Relaxed surfaces of NaCo2Si3 (Cmcm)

Miller indices refer to the conventional cell with roughly a = 9.4 Å, b = 7.2 Å, c = 5.0 Å. A slab's termination, or an adsorbate's site, needn't be the most stable one. Unless it was free, the lattice is the bulk crystal's, which may come from another functional.

A (100) slab (8 Co, 4 Na and 12 Si atoms), relaxed in RPBE with the first 12 atoms held:
24
Lattice="5.0069 0 0 0 7.3285 0 0 0 22.6079" pbc="T T F"
Co 0 0 6.318
Co 2.503 0 6.318
Si 3.755 1.926 6.285
Si 1.252 5.403 6.285
Si 1.252 1.769 6.812
Si 3.755 5.559 6.812
Co 0 3.664 7.237
Co 2.503 3.664 7.237
Na 3.755 1.006 9.103
Si 1.252 3.136 9.103
Si 3.755 4.193 9.103
Na 1.252 6.323 9.103
Si 1.252 1.617 10.99
Co 0 3.664 11.019
Co 2.503 3.664 11.019
Si 3.755 5.712 10.99
Co 0 0 12.007
Co 2.503 0 12.007
Si 3.755 2.017 12.023
Si 1.252 5.311 12.023
Na 1.252 2.487 13.946
Na 3.755 4.841 13.946
Si 3.755 0.595 13.995
Si 1.252 6.734 13.995

A (100) slab (8 Co, 4 Na and 12 Si atoms), relaxed in RPBE with the first 12 atoms held:
24
Lattice="5.0069 0 0 0 7.3285 0 0 0 22.6079" pbc="T T F"
Si 3.755 0.613 6.095
Na 1.252 2.489 6.119
Na 3.755 4.84 6.119
Si 1.252 6.716 6.095
Co 0 0 8.062
Co 2.503 0 8.062
Si 3.755 2.019 8.104
Si 1.252 5.309 8.104
Si 1.252 1.645 9.061
Co 0 3.664 9.103
Co 2.503 3.664 9.103
Si 3.755 5.684 9.061
Na 3.755 0.956 11.003
Si 1.252 3.172 11.003
Si 3.755 4.157 11.003
Na 1.252 6.372 11.003
Co 0 3.664 12.873
Co 2.503 3.664 12.873
Si 1.252 1.77 13.293
Si 3.755 5.558 13.293
Co 0 0 13.781
Co 2.503 0 13.781
Si 3.755 1.925 13.823
Si 1.252 5.404 13.823

A (100) slab with N added as an adsorbate (8 Co, 1 N, 4 Na and 12 Si atoms), relaxed in RPBE with the first 12 atoms held:
25
Lattice="5.0069 0 0 0 7.3285 0 0 0 22.6079" pbc="T T F"
Co 0 0 6.318
Co 2.503 0 6.318
Si 3.755 1.926 6.285
Si 1.252 5.403 6.285
Si 1.252 1.769 6.812
Si 3.755 5.559 6.812
Co 0 3.664 7.237
Co 2.503 3.664 7.237
Na 3.755 1.006 9.103
Si 1.252 3.136 9.103
Si 3.755 4.193 9.103
Na 1.252 6.323 9.103
Si 1.252 1.674 11.032
Co 0 3.69 10.989
Co 2.503 3.69 10.989
Si 3.755 5.679 11.104
Co 2.511 0.03 11.993
Co 5 0.03 11.993
Si 3.755 2.073 12.051
Si 1.252 5.26 12.171
Si 1.252 6.947 13.938
Si 3.755 0.728 14.03
N 1.252 5.171 13.982
Na 1.252 2.732 14.071
Na 3.755 4.911 14.157

A (100) slab with N added as an adsorbate (8 Co, 1 N, 4 Na and 12 Si atoms), relaxed in RPBE with the first 12 atoms held:
25
Lattice="5.0069 0 0 0 7.3285 0 0 0 22.6079" pbc="T T F"
Co 0 0 6.318
Co 2.503 0 6.318
Si 3.755 1.926 6.285
Si 1.252 5.403 6.285
Si 1.252 1.769 6.812
Si 3.755 5.559 6.812
Co 0 3.664 7.237
Co 2.503 3.664 7.237
Na 3.755 1.006 9.103
Si 1.252 3.136 9.103
Si 3.755 4.193 9.103
Na 1.252 6.323 9.103
Si 1.222 1.637 11.046
Co 0.001 3.667 11.034
Co 2.504 3.663 10.97
Si 3.783 5.694 11.043
Co 2.504 0.002 11.97
Si 3.716 2.021 11.974
Si 1.296 5.309 11.972
Co 0 7.327 12.126
Na 1.118 2.449 13.975
Na 3.886 4.873 13.97
Si 3.471 0.748 14.064
Si 1.534 6.581 14.063
N 5.003 7.322 14.239
